Relaxed structures from a DFT study of an adlayer of C6H6 on N/Ti-terminated TiN(100)

They can include metastable forms and reference structures, such as a clean host or a free molecule. Learned potentials proposed many of the starting structures, and made any amorphous part.

A slab (C6H6N60Ti60), relaxed in rev-vdW-DF2 with the first 60 atoms held:
132
Lattice="12.3329 0 0 -5.8037 10.882 0 0 0 27.5" pbc="T T F"
N 0.01 0 6
Ti 7.627 0.363 6
N 2.912 0.726 6
Ti 10.529 1.088 6
N 5.814 1.451 6
Ti 1.098 1.814 6
N 8.716 2.176 6
Ti 4 2.539 6
N -0.715 2.902 6
Ti 6.902 3.265 6
N 2.186 3.627 6
Ti 9.804 3.99 6
N 5.088 4.353 6
Ti 0.373 4.715 6
N 7.99 5.078 6
Ti 3.275 5.441 6
N -1.441 5.804 6
Ti 6.177 6.167 6
N 1.461 6.529 6
Ti -3.255 6.892 6
N 4.363 7.255 6
Ti -0.353 7.617 6
N 7.265 7.98 6
Ti 2.549 8.343 6
N -2.166 8.706 6
Ti 5.451 9.068 6
N 0.736 9.431 6
Ti -3.98 9.794 6
N 3.637 10.156 6
Ti -1.078 10.519 6
Ti 0.01 0 8.115
N 7.627 0.363 8.115
Ti 2.912 0.726 8.115
N 10.529 1.088 8.115
Ti 5.814 1.451 8.115
N 1.098 1.814 8.115
Ti 8.716 2.176 8.115
N 4 2.539 8.115
Ti -0.715 2.902 8.115
N 6.902 3.265 8.115
Ti 2.186 3.627 8.115
N 9.804 3.99 8.115
Ti 5.088 4.353 8.115
N 0.373 4.715 8.115
Ti 7.99 5.078 8.115
N 3.275 5.441 8.115
Ti -1.441 5.804 8.115
N 6.177 6.167 8.115
Ti 1.461 6.529 8.115
N -3.255 6.892 8.115
Ti 4.363 7.255 8.115
N -0.353 7.617 8.115
Ti 7.265 7.98 8.115
N 2.549 8.343 8.115
Ti -2.166 8.706 8.115
N 5.451 9.068 8.115
Ti 0.736 9.431 8.115
N -3.98 9.794 8.115
Ti 3.637 10.156 8.115
N -1.078 10.519 8.115
N 0.01 0.002 10.248
Ti 7.629 0.362 10.222
N 2.912 0.726 10.248
Ti 10.531 1.091 10.228
N 5.814 1.451 10.248
Ti 1.098 1.819 10.231
N 8.717 2.177 10.248
Ti 3.999 2.54 10.227
N -0.716 2.901 10.245
Ti 6.903 3.264 10.224
N 2.188 3.627 10.243
Ti 9.808 3.992 10.231
N 5.088 4.353 10.248
Ti 0.373 4.715 10.217
N 7.991 5.078 10.248
Ti 3.27 5.439 10.231
N -1.442 5.805 10.243
Ti 6.175 6.167 10.224
N 1.461 6.53 10.245
Ti -3.253 6.891 10.227
N 4.361 7.254 10.248
Ti -0.352 7.612 10.231
N 7.265 7.98 10.248
Ti 2.547 8.34 10.228
N -2.166 8.705 10.248
Ti 5.45 9.069 10.222
N 0.736 9.429 10.248
Ti -3.981 9.795 10.224
N 3.637 10.156 10.248
Ti -1.077 10.518 10.224
Ti 0.009 0.001 12.242
Ti 2.914 0.726 12.241
Ti 5.814 1.451 12.242
Ti 8.717 2.175 12.242
Ti 2.18 3.631 12.249
Ti 5.089 4.351 12.241
Ti 7.99 5.081 12.241
Ti -1.434 5.8 12.249
Ti 4.361 7.256 12.242
Ti 7.264 7.981 12.242
Ti -2.168 8.705 12.241
Ti 0.737 9.43 12.242
Ti 3.637 10.156 12.242
Ti -0.711 2.91 12.25
N 0.373 4.715 12.332
Ti 1.456 6.521 12.25
N 7.627 0.363 12.394
N 10.528 1.086 12.4
N 1.099 1.81 12.389
N 4.002 2.538 12.401
N 6.902 3.265 12.395
N 9.8 3.989 12.389
N 3.278 5.442 12.39
N 6.177 6.166 12.395
N -3.256 6.893 12.401
N -0.353 7.621 12.389
N 2.55 8.345 12.4
N 5.452 9.068 12.394
N -3.98 9.794 12.395
N -1.078 10.519 12.395
H -0.789 2.508 15.348
H 1.7 2.607 15.348
C -0.28 3.476 15.329
C 1.119 3.532 15.335
H -2.118 4.614 15.345
C -1.027 4.66 15.335
C 1.77 4.769 15.336
H 2.86 4.815 15.346
C -0.377 5.897 15.335
C 1.022 5.953 15.33
H -0.958 6.822 15.348
H 1.531 6.921 15.349

A slab (C6H6N60Ti60), relaxed in rev-vdW-DF2 with the first 60 atoms held:
132
Lattice="12.3329 0 0 -5.8037 10.882 0 0 0 27.5" pbc="T T F"
N 0.01 0 6
Ti 7.627 0.363 6
N 2.912 0.726 6
Ti 10.529 1.088 6
N 5.814 1.451 6
Ti 1.098 1.814 6
N 8.716 2.176 6
Ti 4 2.539 6
N -0.715 2.902 6
Ti 6.902 3.265 6
N 2.186 3.627 6
Ti 9.804 3.99 6
N 5.088 4.353 6
Ti 0.373 4.715 6
N 7.99 5.078 6
Ti 3.275 5.441 6
N -1.441 5.804 6
Ti 6.177 6.167 6
N 1.461 6.529 6
Ti -3.255 6.892 6
N 4.363 7.255 6
Ti -0.353 7.617 6
N 7.265 7.98 6
Ti 2.549 8.343 6
N -2.166 8.706 6
Ti 5.451 9.068 6
N 0.736 9.431 6
Ti -3.98 9.794 6
N 3.637 10.156 6
Ti -1.078 10.519 6
Ti 0.01 0 8.115
N 7.627 0.363 8.115
Ti 2.912 0.726 8.115
N 10.529 1.088 8.115
Ti 5.814 1.451 8.115
N 1.098 1.814 8.115
Ti 8.716 2.176 8.115
N 4 2.539 8.115
Ti -0.715 2.902 8.115
N 6.902 3.265 8.115
Ti 2.186 3.627 8.115
N 9.804 3.99 8.115
Ti 5.088 4.353 8.115
N 0.373 4.715 8.115
Ti 7.99 5.078 8.115
N 3.275 5.441 8.115
Ti -1.441 5.804 8.115
N 6.177 6.167 8.115
Ti 1.461 6.529 8.115
N -3.255 6.892 8.115
Ti 4.363 7.255 8.115
N -0.353 7.617 8.115
Ti 7.265 7.98 8.115
N 2.549 8.343 8.115
Ti -2.166 8.706 8.115
N 5.451 9.068 8.115
Ti 0.736 9.431 8.115
N -3.98 9.794 8.115
Ti 3.637 10.156 8.115
N -1.078 10.519 8.115
N 0.01 0 10.247
Ti 7.629 0.362 10.224
N 2.912 0.727 10.248
Ti 10.53 1.087 10.222
N 5.814 1.451 10.248
Ti 1.1 1.816 10.227
N 8.716 2.176 10.248
Ti 3.999 2.544 10.231
N -0.714 2.902 10.248
Ti 6.9 3.266 10.228
N 2.186 3.627 10.244
Ti 9.805 3.989 10.224
N 5.09 4.352 10.244
Ti 0.377 4.717 10.231
N 7.99 5.078 10.248
Ti 3.275 5.441 10.217
N -1.44 5.804 10.248
Ti 6.172 6.165 10.231
N 1.46 6.53 10.244
Ti -3.256 6.893 10.224
N 4.363 7.255 10.244
Ti -0.351 7.616 10.228
N 7.263 7.979 10.248
Ti 2.55 8.338 10.231
N -2.166 8.706 10.248
Ti 5.449 9.066 10.227
N 0.736 9.431 10.248
Ti -3.981 9.794 10.222
N 3.638 10.155 10.248
Ti -1.079 10.52 10.224
Ti 0.01 0 12.242
Ti 2.91 0.726 12.241
Ti 5.815 1.452 12.242
Ti 8.716 2.176 12.242
Ti -0.714 2.901 12.241
Ti 2.191 3.635 12.249
Ti 5.082 4.357 12.25
Ti 7.99 5.076 12.242
Ti -1.441 5.806 12.242
Ti 1.468 6.525 12.25
Ti 4.358 7.247 12.248
Ti 7.263 7.981 12.241
Ti -2.167 8.706 12.242
Ti 0.734 9.43 12.242
Ti 3.639 10.156 12.241
N 3.275 5.441 12.333
N 7.627 0.363 12.395
N 10.529 1.088 12.394
N 1.097 1.812 12.4
N 4.001 2.536 12.389
N 6.904 3.263 12.401
N 9.804 3.99 12.395
N 0.369 4.715 12.389
N 6.18 6.167 12.39
N -3.255 6.892 12.395
N -0.355 7.619 12.401
N 2.548 8.346 12.39
N 5.452 9.07 12.4
N -3.98 9.793 12.394
N -1.078 10.519 12.396
H 3.327 2.941 15.346
C 3.302 4.032 15.338
H 1.141 4.142 15.349
C 2.077 4.705 15.338
C 4.5 4.757 15.333
C 2.047 6.106 15.335
C 4.47 6.157 15.34
C 3.245 6.83 15.342
H 5.458 4.23 15.351
H 1.089 6.632 15.353
H 5.406 6.72 15.353
H 3.22 7.922 15.353

A slab (C6H6N60Ti60), relaxed in rev-vdW-DF2 with the first 60 atoms held:
132
Lattice="12.3329 0 0 -5.8037 10.882 0 0 0 27.5" pbc="T T F"
N 0.01 0 6
Ti 7.627 0.363 6
N 2.912 0.726 6
Ti 10.529 1.088 6
N 5.814 1.451 6
Ti 1.098 1.814 6
N 8.716 2.176 6
Ti 4 2.539 6
N -0.715 2.902 6
Ti 6.902 3.265 6
N 2.186 3.627 6
Ti 9.804 3.99 6
N 5.088 4.353 6
Ti 0.373 4.715 6
N 7.99 5.078 6
Ti 3.275 5.441 6
N -1.441 5.804 6
Ti 6.177 6.167 6
N 1.461 6.529 6
Ti -3.255 6.892 6
N 4.363 7.255 6
Ti -0.353 7.617 6
N 7.265 7.98 6
Ti 2.549 8.343 6
N -2.166 8.706 6
Ti 5.451 9.068 6
N 0.736 9.431 6
Ti -3.98 9.794 6
N 3.637 10.156 6
Ti -1.078 10.519 6
Ti 0.01 0 8.115
N 7.627 0.363 8.115
Ti 2.912 0.726 8.115
N 10.529 1.088 8.115
Ti 5.814 1.451 8.115
N 1.098 1.814 8.115
Ti 8.716 2.176 8.115
N 4 2.539 8.115
Ti -0.715 2.902 8.115
N 6.902 3.265 8.115
Ti 2.186 3.627 8.115
N 9.804 3.99 8.115
Ti 5.088 4.353 8.115
N 0.373 4.715 8.115
Ti 7.99 5.078 8.115
N 3.275 5.441 8.115
Ti -1.441 5.804 8.115
N 6.177 6.167 8.115
Ti 1.461 6.529 8.115
N -3.255 6.892 8.115
Ti 4.363 7.255 8.115
N -0.353 7.617 8.115
Ti 7.265 7.98 8.115
N 2.549 8.343 8.115
Ti -2.166 8.706 8.115
N 5.451 9.068 8.115
Ti 0.736 9.431 8.115
N -3.98 9.794 8.115
Ti 3.637 10.156 8.115
N -1.078 10.519 8.115
N 0.01 0 10.248
Ti 7.629 0.365 10.227
N 2.912 0.726 10.248
Ti 10.529 1.093 10.231
N 5.815 1.452 10.248
Ti 1.096 1.815 10.227
N 8.715 2.176 10.244
Ti 4.002 2.538 10.224
N -0.714 2.901 10.244
Ti 6.907 3.266 10.231
N 2.186 3.627 10.248
Ti 9.804 3.99 10.217
N 5.089 4.353 10.248
Ti 0.368 4.714 10.232
N 7.989 5.079 10.244
Ti 3.273 5.442 10.224
N -1.441 5.804 10.244
Ti 6.178 6.165 10.227
N 1.459 6.529 10.248
Ti -3.254 6.887 10.231
N 4.363 7.255 10.248
Ti -0.354 7.615 10.227
N 7.265 7.98 10.248
Ti 2.548 8.344 10.222
N -2.166 8.704 10.248
Ti 5.45 9.069 10.224
N 0.736 9.431 10.248
Ti -3.979 9.793 10.224
N 3.637 10.158 10.248
Ti -1.077 10.519 10.222
Ti 0.011 0.001 12.241
Ti 2.912 0.725 12.242
Ti 5.815 1.45 12.241
Ti 8.72 2.184 12.249
Ti -0.722 2.906 12.25
Ti 2.186 3.625 12.242
Ti 5.088 4.355 12.242
Ti 7.997 5.074 12.25
Ti -1.446 5.796 12.249
Ti 1.46 6.531 12.241
Ti 4.362 7.255 12.242
Ti 7.263 7.979 12.241
Ti -2.165 8.705 12.241
Ti 0.736 9.431 12.242
Ti 3.636 10.157 12.241
N 9.804 3.99 12.333
N 7.627 0.361 12.4
N 10.53 1.085 12.39
N 1.1 1.812 12.401
N 4 2.539 12.395
N 6.898 3.264 12.39
N 0.376 4.716 12.39
N 3.275 5.441 12.395
N 6.174 6.168 12.401
N -3.256 6.895 12.39
N -0.352 7.619 12.4
N 2.55 8.343 12.394
N 5.451 9.068 12.395
N -3.98 9.794 12.395
N -1.079 10.519 12.394
C 9.529 2.619 15.337
C -1.477 3.066 15.334
H 7.445 3.196 15.347
C 8.48 3.543 15.34
C -1.202 4.438 15.339
H -0.167 4.785 15.346
C 8.755 4.915 15.334
C -2.251 5.362 15.336
H 9.315 1.547 15.352
H -0.657 2.342 15.352
H 7.935 5.638 15.352
H -2.037 6.434 15.352

A slab (C6H6N60Ti60), relaxed in rev-vdW-DF2 with the first 60 atoms held:
132
Lattice="12.3329 0 0 -5.8037 10.882 0 0 0 27.5" pbc="T T F"
N 0.01 0 6
Ti 7.627 0.363 6
N 2.912 0.726 6
Ti 10.529 1.088 6
N 5.814 1.451 6
Ti 1.098 1.814 6
N 8.716 2.176 6
Ti 4 2.539 6
N -0.715 2.902 6
Ti 6.902 3.265 6
N 2.186 3.627 6
Ti 9.804 3.99 6
N 5.088 4.353 6
Ti 0.373 4.715 6
N 7.99 5.078 6
Ti 3.275 5.441 6
N -1.441 5.804 6
Ti 6.177 6.167 6
N 1.461 6.529 6
Ti -3.255 6.892 6
N 4.363 7.255 6
Ti -0.353 7.617 6
N 7.265 7.98 6
Ti 2.549 8.343 6
N -2.166 8.706 6
Ti 5.451 9.068 6
N 0.736 9.431 6
Ti -3.98 9.794 6
N 3.637 10.156 6
Ti -1.078 10.519 6
Ti 0.01 0 8.115
N 7.627 0.363 8.115
Ti 2.912 0.726 8.115
N 10.529 1.088 8.115
Ti 5.814 1.451 8.115
N 1.098 1.814 8.115
Ti 8.716 2.176 8.115
N 4 2.539 8.115
Ti -0.715 2.902 8.115
N 6.902 3.265 8.115
Ti 2.186 3.627 8.115
N 9.804 3.99 8.115
Ti 5.088 4.353 8.115
N 0.373 4.715 8.115
Ti 7.99 5.078 8.115
N 3.275 5.441 8.115
Ti -1.441 5.804 8.115
N 6.177 6.167 8.115
Ti 1.461 6.529 8.115
N -3.255 6.892 8.115
Ti 4.363 7.255 8.115
N -0.353 7.617 8.115
Ti 7.265 7.98 8.115
N 2.549 8.343 8.115
Ti -2.166 8.706 8.115
N 5.451 9.068 8.115
Ti 0.736 9.431 8.115
N -3.98 9.794 8.115
Ti 3.637 10.156 8.115
N -1.078 10.519 8.115
N 0.009 -0.001 10.244
Ti 7.629 0.362 10.224
N 2.913 0.725 10.244
Ti 10.534 1.09 10.231
N 5.813 1.451 10.248
Ti 1.098 1.814 10.217
N 8.716 2.176 10.248
Ti 3.996 2.537 10.231
N -0.717 2.903 10.244
Ti 6.901 3.265 10.224
N 2.187 3.628 10.244
Ti 9.806 3.989 10.228
N 5.087 4.352 10.248
Ti 0.373 4.711 10.231
N 7.99 5.078 10.248
Ti 3.273 5.438 10.227
N -1.441 5.803 10.248
Ti 6.175 6.167 10.222
N 1.461 6.527 10.248
Ti -3.256 6.893 10.224
N 4.363 7.255 10.248
Ti -0.351 7.616 10.224
N 7.264 7.982 10.248
Ti 2.55 8.342 10.222
N -2.167 8.706 10.248
Ti 5.453 9.071 10.227
N 0.736 9.431 10.248
Ti -3.981 9.799 10.231
N 3.639 10.157 10.248
Ti -1.08 10.52 10.228
Ti 0.015 0.008 12.249
Ti 5.814 1.449 12.242
Ti 8.716 2.178 12.242
Ti 2.182 3.62 12.249
Ti 5.087 4.354 12.241
Ti 7.99 5.079 12.242
Ti -1.443 5.803 12.242
Ti 1.463 6.529 12.241
Ti 4.363 7.255 12.243
Ti 7.263 7.981 12.241
Ti -2.165 8.707 12.242
Ti 0.736 9.431 12.242
Ti 3.639 10.155 12.241
Ti 2.905 0.73 12.25
N 1.098 1.814 12.333
Ti -0.709 2.898 12.25
N 7.627 0.363 12.395
N 10.526 1.088 12.39
N 4.004 2.54 12.39
N 6.902 3.264 12.395
N 9.802 3.991 12.401
N 0.371 4.719 12.39
N 3.275 5.442 12.401
N 6.177 6.166 12.394
N -3.255 6.892 12.395
N -0.353 7.617 12.396
N 2.549 8.343 12.394
N 5.45 9.067 12.401
N -3.979 9.79 12.39
N -1.076 10.518 12.401
C 1.07 0.419 15.339
H 11.249 0.613 15.349
C -0.127 1.14 15.339
C 2.295 1.097 15.334
C -0.103 2.539 15.332
C 2.32 2.496 15.339
H 3.276 3.024 15.35
H -1.04 3.103 15.35
C 1.122 3.217 15.338
H 1.139 4.309 15.348
H 3.233 0.533 15.353
H -4.75 10.209 15.351

A slab (C6H6N60Ti60), relaxed in rev-vdW-DF2 with the first 60 atoms held:
132
Lattice="12.3329 0 0 -5.8037 10.882 0 0 0 27.5" pbc="T T F"
N 0.01 0 6
Ti 7.627 0.363 6
N 2.912 0.726 6
Ti 10.529 1.088 6
N 5.814 1.451 6
Ti 1.098 1.814 6
N 8.716 2.176 6
Ti 4 2.539 6
N -0.715 2.902 6
Ti 6.902 3.265 6
N 2.186 3.627 6
Ti 9.804 3.99 6
N 5.088 4.353 6
Ti 0.373 4.715 6
N 7.99 5.078 6
Ti 3.275 5.441 6
N -1.441 5.804 6
Ti 6.177 6.167 6
N 1.461 6.529 6
Ti -3.255 6.892 6
N 4.363 7.255 6
Ti -0.353 7.617 6
N 7.265 7.98 6
Ti 2.549 8.343 6
N -2.166 8.706 6
Ti 5.451 9.068 6
N 0.736 9.431 6
Ti -3.98 9.794 6
N 3.637 10.156 6
Ti -1.078 10.519 6
Ti 0.01 0 8.115
N 7.627 0.363 8.115
Ti 2.912 0.726 8.115
N 10.529 1.088 8.115
Ti 5.814 1.451 8.115
N 1.098 1.814 8.115
Ti 8.716 2.176 8.115
N 4 2.539 8.115
Ti -0.715 2.902 8.115
N 6.902 3.265 8.115
Ti 2.186 3.627 8.115
N 9.804 3.99 8.115
Ti 5.088 4.353 8.115
N 0.373 4.715 8.115
Ti 7.99 5.078 8.115
N 3.275 5.441 8.115
Ti -1.441 5.804 8.115
N 6.177 6.167 8.115
Ti 1.461 6.529 8.115
N -3.255 6.892 8.115
Ti 4.363 7.255 8.115
N -0.353 7.617 8.115
Ti 7.265 7.98 8.115
N 2.549 8.343 8.115
Ti -2.166 8.706 8.115
N 5.451 9.068 8.115
Ti 0.736 9.431 8.115
N -3.98 9.794 8.115
Ti 3.637 10.156 8.115
N -1.078 10.519 8.115
N 0.01 0 10.248
Ti 7.628 0.363 10.217
N 2.912 0.726 10.248
Ti 10.525 1.086 10.231
N 5.812 1.452 10.244
Ti 1.097 1.814 10.224
N 8.716 2.177 10.244
Ti 4.002 2.538 10.228
N -0.717 2.901 10.248
Ti 6.903 3.26 10.231
N 2.186 3.627 10.248
Ti 9.802 3.988 10.227
N 5.089 4.352 10.248
Ti 0.372 4.716 10.222
N 7.99 5.076 10.248
Ti 3.273 5.442 10.224
N -1.441 5.804 10.248
Ti 6.178 6.165 10.224
N 1.461 6.531 10.248
Ti -3.253 6.891 10.222
N 4.363 7.255 10.248
Ti -0.351 7.62 10.227
N 7.265 7.98 10.248
Ti 2.549 8.348 10.231
N -2.165 8.706 10.248
Ti 5.449 9.069 10.228
N 0.735 9.43 10.244
Ti -3.979 9.793 10.224
N 3.639 10.156 10.244
Ti -1.074 10.521 10.231
Ti 2.912 0.727 12.242
Ti 8.711 2.169 12.249
Ti -0.717 2.903 12.241
Ti 2.186 3.628 12.242
Ti 5.087 4.352 12.242
Ti 7.992 5.078 12.241
Ti -1.441 5.804 12.243
Ti 1.459 6.53 12.241
Ti 4.364 7.255 12.242
Ti 7.265 7.98 12.242
Ti -2.165 8.704 12.241
Ti 0.74 9.439 12.249
Ti 3.631 10.161 12.25
Ti -5.794 10.88 12.242
N 7.627 0.363 12.333
Ti 5.821 1.447 12.25
N 10.533 1.089 12.39
N 1.098 1.814 12.396
N 3.998 2.54 12.401
N 6.901 3.268 12.39
N 9.805 3.991 12.4
N 0.373 4.715 12.394
N 3.275 5.441 12.396
N 6.176 6.166 12.396
N -3.255 6.892 12.394
N -0.353 7.616 12.4
N 2.55 8.339 12.39
N 5.453 9.067 12.401
N -3.98 9.794 12.396
N -1.082 10.519 12.39
C 6.404 1.044 15.335
C 8.827 1.082 15.341
C 7.606 1.762 15.341
C 1.843 9.846 15.342
C 0.622 10.526 15.341
C 3.045 10.564 15.336
H 5.449 1.576 15.354
H 9.766 1.64 15.353
H 7.587 2.854 15.351
H 1.863 8.754 15.351
H -0.316 9.968 15.352
H 4.001 10.031 15.354

A slab (C12H12N60Ti60), relaxed in rev-vdW-DF2 with the first 60 atoms held:
144
Lattice="12.3329 0 0 -5.8037 10.882 0 0 0 27.5" pbc="T T F"
N 0.01 0 6
Ti 7.627 0.363 6
N 2.912 0.726 6
Ti 10.529 1.088 6
N 5.814 1.451 6
Ti 1.098 1.814 6
N 8.716 2.176 6
Ti 4 2.539 6
N -0.715 2.902 6
Ti 6.902 3.265 6
N 2.186 3.627 6
Ti 9.804 3.99 6
N 5.088 4.353 6
Ti 0.373 4.715 6
N 7.99 5.078 6
Ti 3.275 5.441 6
N -1.441 5.804 6
Ti 6.177 6.167 6
N 1.461 6.529 6
Ti -3.255 6.892 6
N 4.363 7.255 6
Ti -0.353 7.617 6
N 7.265 7.98 6
Ti 2.549 8.343 6
N -2.166 8.706 6
Ti 5.451 9.068 6
N 0.736 9.431 6
Ti -3.98 9.794 6
N 3.637 10.156 6
Ti -1.078 10.519 6
Ti 0.01 0 8.115
N 7.627 0.363 8.115
Ti 2.912 0.726 8.115
N 10.529 1.088 8.115
Ti 5.814 1.451 8.115
N 1.098 1.814 8.115
Ti 8.716 2.176 8.115
N 4 2.539 8.115
Ti -0.715 2.902 8.115
N 6.902 3.265 8.115
Ti 2.186 3.627 8.115
N 9.804 3.99 8.115
Ti 5.088 4.353 8.115
N 0.373 4.715 8.115
Ti 7.99 5.078 8.115
N 3.275 5.441 8.115
Ti -1.441 5.804 8.115
N 6.177 6.167 8.115
Ti 1.461 6.529 8.115
N -3.255 6.892 8.115
Ti 4.363 7.255 8.115
N -0.353 7.617 8.115
Ti 7.265 7.98 8.115
N 2.549 8.343 8.115
Ti -2.166 8.706 8.115
N 5.451 9.068 8.115
Ti 0.736 9.431 8.115
N -3.98 9.794 8.115
Ti 3.637 10.156 8.115
N -1.078 10.519 8.115
N 0.011 0.001 10.244
Ti 7.622 0.358 10.235
N 2.909 0.725 10.245
Ti 10.53 1.084 10.231
N 5.814 1.452 10.244
Ti 1.097 1.811 10.23
N 8.714 2.175 10.249
Ti 4.001 2.536 10.228
N -0.716 2.901 10.248
Ti 6.898 3.263 10.228
N 2.187 3.627 10.249
Ti 9.804 3.99 10.22
N 5.088 4.353 10.25
Ti 0.373 4.716 10.221
N 7.99 5.078 10.249
Ti 3.277 5.442 10.227
N -1.441 5.806 10.249
Ti 6.178 6.17 10.23
N 1.463 6.53 10.25
Ti -3.256 6.895 10.23
N 4.361 7.254 10.245
Ti -0.35 7.623 10.232
N 7.267 7.979 10.244
Ti 2.549 8.347 10.236
N -2.168 8.705 10.245
Ti 5.453 9.068 10.217
N 0.737 9.431 10.245
Ti -3.982 9.793 10.236
N 3.635 10.157 10.245
Ti -1.077 10.519 10.22
Ti 2.914 0.725 12.243
Ti 8.714 2.178 12.239
Ti -0.714 2.902 12.242
Ti 2.185 3.626 12.244
Ti 5.088 4.353 12.242
Ti 7.992 5.079 12.244
Ti -1.442 5.803 12.242
Ti 1.464 6.528 12.242
Ti 4.368 7.261 12.247
Ti 7.259 7.983 12.25
Ti -2.164 8.71 12.245
Ti 3.644 10.151 12.249
Ti -5.798 10.875 12.249
Ti 5.807 1.443 12.251
N 5.449 9.068 12.336
Ti 0.727 9.437 12.258
N -1.082 10.52 12.345
N 7.632 0.366 12.383
N 10.528 1.091 12.391
N 1.097 1.816 12.406
N 3.998 2.54 12.395
N 6.903 3.265 12.403
N 9.804 3.99 12.395
N 0.373 4.715 12.396
N 3.274 5.439 12.401
N 6.177 6.164 12.392
N -3.253 6.889 12.406
N -0.353 7.613 12.391
N 2.549 8.341 12.398
N -3.977 9.794 12.39
H 1.401 9.299 15.148
H 7.169 0.918 15.178
C 0.454 9.836 15.243
H -4.734 10.34 15.235
C 6.237 0.356 15.266
H 7.592 7.838 15.25
C 6.65 8.395 15.285
C 6.656 9.795 15.287
H 11.26 0.71 15.355
C 5.024 1.035 15.398
H 5.006 2.127 15.415
H 5.434 6.609 15.356
C 5.437 7.701 15.351
H -0.72 8.026 15.36
C 4.232 8.406 15.412
C -0.738 9.118 15.37
C 4.239 9.806 15.41
C 5.452 10.5 15.35
C 3.83 0.314 15.518
H 3.287 7.862 15.47
C -1.95 9.799 15.513
H 3.303 10.363 15.487
H 2.885 0.851 15.639
H -2.875 9.232 15.635

A slab (C12H12N60Ti60), relaxed in rev-vdW-DF2 with the first 60 atoms held:
144
Lattice="12.3329 0 0 -5.8037 10.882 0 0 0 27.5" pbc="T T F"
N 0.01 0 6
Ti 7.627 0.363 6
N 2.912 0.726 6
Ti 10.529 1.088 6
N 5.814 1.451 6
Ti 1.098 1.814 6
N 8.716 2.176 6
Ti 4 2.539 6
N -0.715 2.902 6
Ti 6.902 3.265 6
N 2.186 3.627 6
Ti 9.804 3.99 6
N 5.088 4.353 6
Ti 0.373 4.715 6
N 7.99 5.078 6
Ti 3.275 5.441 6
N -1.441 5.804 6
Ti 6.177 6.167 6
N 1.461 6.529 6
Ti -3.255 6.892 6
N 4.363 7.255 6
Ti -0.353 7.617 6
N 7.265 7.98 6
Ti 2.549 8.343 6
N -2.166 8.706 6
Ti 5.451 9.068 6
N 0.736 9.431 6
Ti -3.98 9.794 6
N 3.637 10.156 6
Ti -1.078 10.519 6
Ti 0.01 0 8.115
N 7.627 0.363 8.115
Ti 2.912 0.726 8.115
N 10.529 1.088 8.115
Ti 5.814 1.451 8.115
N 1.098 1.814 8.115
Ti 8.716 2.176 8.115
N 4 2.539 8.115
Ti -0.715 2.902 8.115
N 6.902 3.265 8.115
Ti 2.186 3.627 8.115
N 9.804 3.99 8.115
Ti 5.088 4.353 8.115
N 0.373 4.715 8.115
Ti 7.99 5.078 8.115
N 3.275 5.441 8.115
Ti -1.441 5.804 8.115
N 6.177 6.167 8.115
Ti 1.461 6.529 8.115
N -3.255 6.892 8.115
Ti 4.363 7.255 8.115
N -0.353 7.617 8.115
Ti 7.265 7.98 8.115
N 2.549 8.343 8.115
Ti -2.166 8.706 8.115
N 5.451 9.068 8.115
Ti 0.736 9.431 8.115
N -3.98 9.794 8.115
Ti 3.637 10.156 8.115
N -1.078 10.519 8.115
N 0.008 0.001 10.244
Ti 7.625 0.369 10.232
N 2.914 0.727 10.246
Ti 10.529 1.088 10.23
N 5.811 1.449 10.246
Ti 1.1 1.808 10.232
N 8.717 2.175 10.244
Ti 4.003 2.537 10.235
N -0.716 2.901 10.249
Ti 6.901 3.265 10.216
N 2.187 3.625 10.25
Ti 9.798 3.989 10.232
N 5.087 4.354 10.243
Ti 0.373 4.715 10.223
N 7.99 5.081 10.246
Ti 3.277 5.439 10.224
N -1.443 5.803 10.25
Ti 6.179 6.165 10.236
N 1.461 6.529 10.248
Ti -3.258 6.894 10.235
N 4.365 7.255 10.25
Ti -0.355 7.619 10.224
N 7.264 7.977 10.246
Ti 2.549 8.343 10.223
N -2.165 8.705 10.243
Ti 5.458 9.069 10.232
N 0.735 9.433 10.25
Ti -3.979 9.793 10.216
N 3.637 10.157 10.249
Ti -1.08 10.521 10.235
Ti 2.909 0.717 12.25
Ti 8.708 2.181 12.249
Ti -0.717 2.899 12.242
Ti 2.187 3.629 12.242
Ti 5.094 4.349 12.248
Ti 7.984 5.072 12.25
Ti -1.44 5.805 12.242
Ti 1.461 6.529 12.243
Ti 4.362 7.253 12.242
Ti -2.172 8.709 12.247
Ti 0.734 9.429 12.242
Ti 3.639 10.159 12.241
Ti -5.786 10.877 12.249
Ti 5.817 1.46 12.252
N 6.902 3.265 12.335
Ti 7.271 7.987 12.252
N -3.98 9.794 12.335
N 7.628 0.359 12.39
N 10.529 1.088 12.409
N 1.098 1.817 12.392
N 3.998 2.541 12.394
N 9.807 3.991 12.393
N 0.373 4.715 12.397
N 3.272 5.442 12.402
N 6.174 6.167 12.396
N -3.252 6.891 12.394
N -0.351 7.616 12.401
N 2.549 8.343 12.397
N 5.447 9.067 12.39
N -1.077 10.518 12.397
C 1.16 0.151 15.346
H 5.754 0.991 15.324
H 8.238 1.106 15.326
C 6.253 1.964 15.321
C 7.653 2.028 15.329
H 4.409 3.097 15.341
C 5.5 3.143 15.341
C 8.296 3.268 15.35
H -2.974 7.519 15.345
H 6.869 7.72 15.323
C -3.444 8.505 15.343
C 7.494 8.618 15.321
C 6.895 9.884 15.326
H 5.806 9.969 15.321
C 2.556 0.037 15.36
H 3.175 0.938 15.393
H 0.695 1.139 15.353
H 9.386 3.321 15.358
C 6.142 4.385 15.36
C 7.541 4.447 15.36
H 5.552 5.304 15.381
H 8.046 5.417 15.393
H -1.56 9.564 15.385
C -2.648 9.654 15.362
